Relaxed structures from a DFT study of an O vacancy near the interface of amorphous SiO2 on amorphous InGaZnO4

They can include metastable forms and reference structures, such as a clean host or a free molecule. Learned potentials proposed many of the starting structures, and made any amorphous part.

A reaction's end (Ga20HIn20O149Si35Zn20, charge +1), relaxed in HSE06:
245
Lattice="11 0 0 0 11 0 0 0 26.3236" pbc="T T T"
O 4.759 10.32 0.033
Si 9.325 10.099 0.09
O 7.634 9.976 0.183
O 9.765 0.562 0.446
O 6.724 1.907 0.416
O 1.56 7.495 0.523
Zn 8.851 2.168 0.574
O 4.657 3.764 0.569
Zn 0.433 5.811 0.582
Ga 6.282 0.166 0.716
O 2.171 2.506 0.731
O 2.136 10.448 0.827
In 5.391 5.81 0.892
O 9.524 6.057 0.981
O 6.63 7.477 1.113
O 10.01 9.052 1.156
In 8.607 7.62 1.833
Ga 0.93 8.733 1.9
Zn 3.007 3.873 1.971
In 1.905 1.009 2.199
O 9.075 3.223 2.184
O 1.055 4.736 2.197
O 6.04 10.798 2.483
O 4.319 5.42 2.668
Zn 4.604 9.399 2.702
O 2.722 8.471 2.845
Ga 10.709 3.603 2.87
O 10.991 7.492 3.086
O 0.742 10.251 3.147
O 6.004 2.834 3.206
O 0.472 2.011 3.35
Zn 7.863 2.478 3.435
O 3.501 10.945 3.372
O 3.139 2.543 3.462
O 8.166 8.552 3.631
Zn 3.667 7 3.744
Ga 5.549 4.511 3.772
Zn 7.421 10.308 3.825
O 7.008 5.615 3.917
Zn 0.811 5.912 3.882
In 5.031 1.207 4.026
O 8.55 0.849 4.239
Ga 2.241 9.838 4.166
O 5.135 8.238 4.261
O 10.375 4.516 4.515
In 10.632 0.612 4.654
Zn 6.851 7.419 4.801
In 9.964 8.171 4.754
O 2.415 6.138 4.951
Ga 2.539 2.171 5.173
In 8.423 4.942 5.327
O 6.2 10.912 5.278
O 1.712 0.541 5.443
O 4.763 4.559 5.443
O 7.306 3.175 5.621
O 2.621 9.02 5.731
O 10.385 9.867 5.739
O 8.607 6.95 5.808
O 4.225 1.835 5.934
Zn 5.068 9.367 5.955
O 0.216 7.053 6.115
Ga 3.138 4.945 6.238
O 10.087 1.837 6.321
O 1.855 3.538 6.281
Zn 10.835 3.633 6.345
In 7.913 1.218 6.354
Ga 1.932 7.519 6.554
Ga 5.672 3.508 6.708
O 6.191 7.971 6.927
O 9.399 4.797 7.283
In 2.014 10.473 7.293
O 3.184 6.389 7.416
Ga 9.992 6.636 7.467
O 6.122 1.855 7.613
Zn 9.95 9.848 7.622
O 4.25 10.134 7.6
O 8.047 10.537 7.636
Ga 4.508 0.961 7.699
O 6.476 4.916 7.75
O 3.974 3.864 7.878
Zn 5.216 6.579 7.944
Ga 7.472 8.793 7.952
O 1.667 8.572 8.212
O 2.746 1.259 8.291
O 9.186 8.112 8.256
Zn 10.354 1.638 8.351
O 8.492 2.258 8.438
Ga 2.354 3.038 8.426
O 0.302 10.941 8.439
Ga 7.967 4.08 8.591
O 0.53 3.248 8.732
O 0.391 6.131 8.707
Ga 6.899 1.458 9.364
In 2.231 6.954 9.496
O 4.349 7.502 9.56
O 5.078 0.702 9.674
Zn 4.905 3.796 9.679
Ga 10.794 4.692 9.66
O 6.831 8.931 9.716
In 4.721 9.578 9.767
O 6.699 3.305 9.949
O 8.96 4.942 9.932
Zn 0.917 9.684 10.015
O 3.134 3.161 10.25
H 6.624 7.385 10.333
O 2.855 10.162 10.708
O 7.695 0.703 10.823
O 6.465 6.5 10.767
In 3.12 1.185 10.934
O 10.298 10.373 10.858
In 8.359 9.701 10.955
O 1.367 8.069 11.14
Zn 2.591 4.714 11.349
O 0.599 5.024 11.287
O 9.807 2.524 11.445
Ga 8.11 5.814 11.369
Ga 4.657 6.706 11.387
O 9.088 7.295 11.742
Ga 10.591 0.899 11.882
In 7.792 2.609 11.854
O 1.29 1.583 11.963
O 4.719 8.521 12.044
O 5.768 2.487 12.345
In 0.178 6.933 12.42
Zn 10.765 3.815 12.592
O 7.611 4.589 12.599
In 2.7 8.984 12.758
O 7.589 9.476 12.856
O 3.633 1.113 12.988
O 4.576 5.701 13.079
O 2.455 4.216 13.32
O 9.926 0.031 13.436
O 2.223 6.892 13.403
Si 5.127 1.518 13.504
Ga 5.756 9.186 13.531
O 10.291 5.468 13.641
Zn 8.553 7.931 13.604
O 5.941 0.121 13.662
O 10.454 8.396 13.777
O 1.383 10.192 13.776
Zn 7.912 0.171 13.886
In 5.975 4.186 13.911
Si 3.107 5.616 13.898
In 1.975 2.081 13.951
O 8.255 2.08 14.019
O 10.903 2.663 14.136
Si 10.862 9.902 14.191
O 6.649 7.757 14.41
O 4.088 9.225 14.514
O 5.067 2.523 14.741
Si 9.51 2.545 14.966
Si 9.786 5.443 15.177
O 8.661 6.627 15.364
O 9.12 4.019 15.517
O 6.364 5.291 15.515
O 3.41 5.589 15.474
Si 7.013 6.717 15.613
O 10.393 10.052 15.747
O 2.156 1.997 15.922
O 0.04 5.701 16.139
Si 4.072 9.691 16.086
O 9.751 1.565 16.22
O 5.397 10.594 16.274
O 7.908 10.807 16.433
O 2.76 10.505 16.514
Si 9.517 0.036 16.673
Si 3.591 5.104 17.019
O 6.681 7.372 17.045
Si 2.474 1 17.116
O 4.396 3.731 17.07
O 4.257 8.447 17.078
Si 6.52 0.192 17.242
O 6.303 1.784 17.404
O 2.093 4.958 17.629
Si 0.58 5.526 17.64
O 4.463 6.109 17.945
Si 5.286 7.487 17.866
O 3.774 1.415 18.009
Si 4.952 2.519 17.953
O 1.242 0.944 18.159
O 9.897 10.788 18.208
O 0.57 7.011 18.285
O 10.591 4.563 18.49
O 6.496 10.52 18.71
Si 10.928 0.729 19.044
O 10.091 2.089 19.291
O 5.758 8.073 19.308
O 5.34 3.083 19.424
O 2.607 8.116 19.596
Si 1.161 7.398 19.721
Si 10.344 3.598 19.762
Si 5.884 9.598 19.883
O 4.358 9.959 20.303
O 0.319 0.053 20.446
O 3.122 4.02 20.45
O 0.178 8.421 20.492
O 1.351 6.049 20.576
O 0.654 3.543 20.691
Si 4.702 3.85 20.675
O 9.111 4.127 20.692
O 5.271 5.357 20.868
Si 3.345 8.833 20.851
Si 1.777 4.595 21.099
O 6.733 9.775 21.236
Si 0.631 9.744 21.32
O 4.065 7.668 21.731
O 2.2 9.593 21.701
O 4.966 3.012 22.029
Si 5.02 6.41 22.066
Si 8.825 3.976 22.274
O 6.483 6.96 22.427
O 7.543 3.046 22.538
O 1.919 4.73 22.696
O 10.841 9.835 22.705
O 8.91 8.049 22.844
Si 6.766 10.371 22.757
O 6.088 0.835 22.858
Si 6.116 2.43 22.991
O 10.158 3.433 23.004
O 8.547 5.419 23.021
O 8.345 10.614 23.069
Si 7.864 6.891 23.213
O 4.369 5.579 23.327
Si 9.447 9.49 23.392
O 6.109 9.38 23.828
Si 2.922 5.072 23.893
O 5.784 2.874 24.519
Si 10.569 3.461 24.571
O 2.363 6.354 24.729
O 0.734 2.377 24.838
O 2.967 3.713 24.796
O 7.588 6.935 24.822
O 9.7 9.454 24.979
O 2.977 0.933 25.124
O 2.825 9.1 25.081
O 10.89 4.949 25.171
O 9.136 3.195 25.321
Si 2.246 2.383 25.431
In 8.701 5.282 25.618
In 6.189 8.462 25.609
Si 2.75 7.588 25.703
Si 3.157 10.49 25.889
Si 5.955 3.219 26.084
O 4.304 7.295 26.177
O 6.875 4.563 26.303
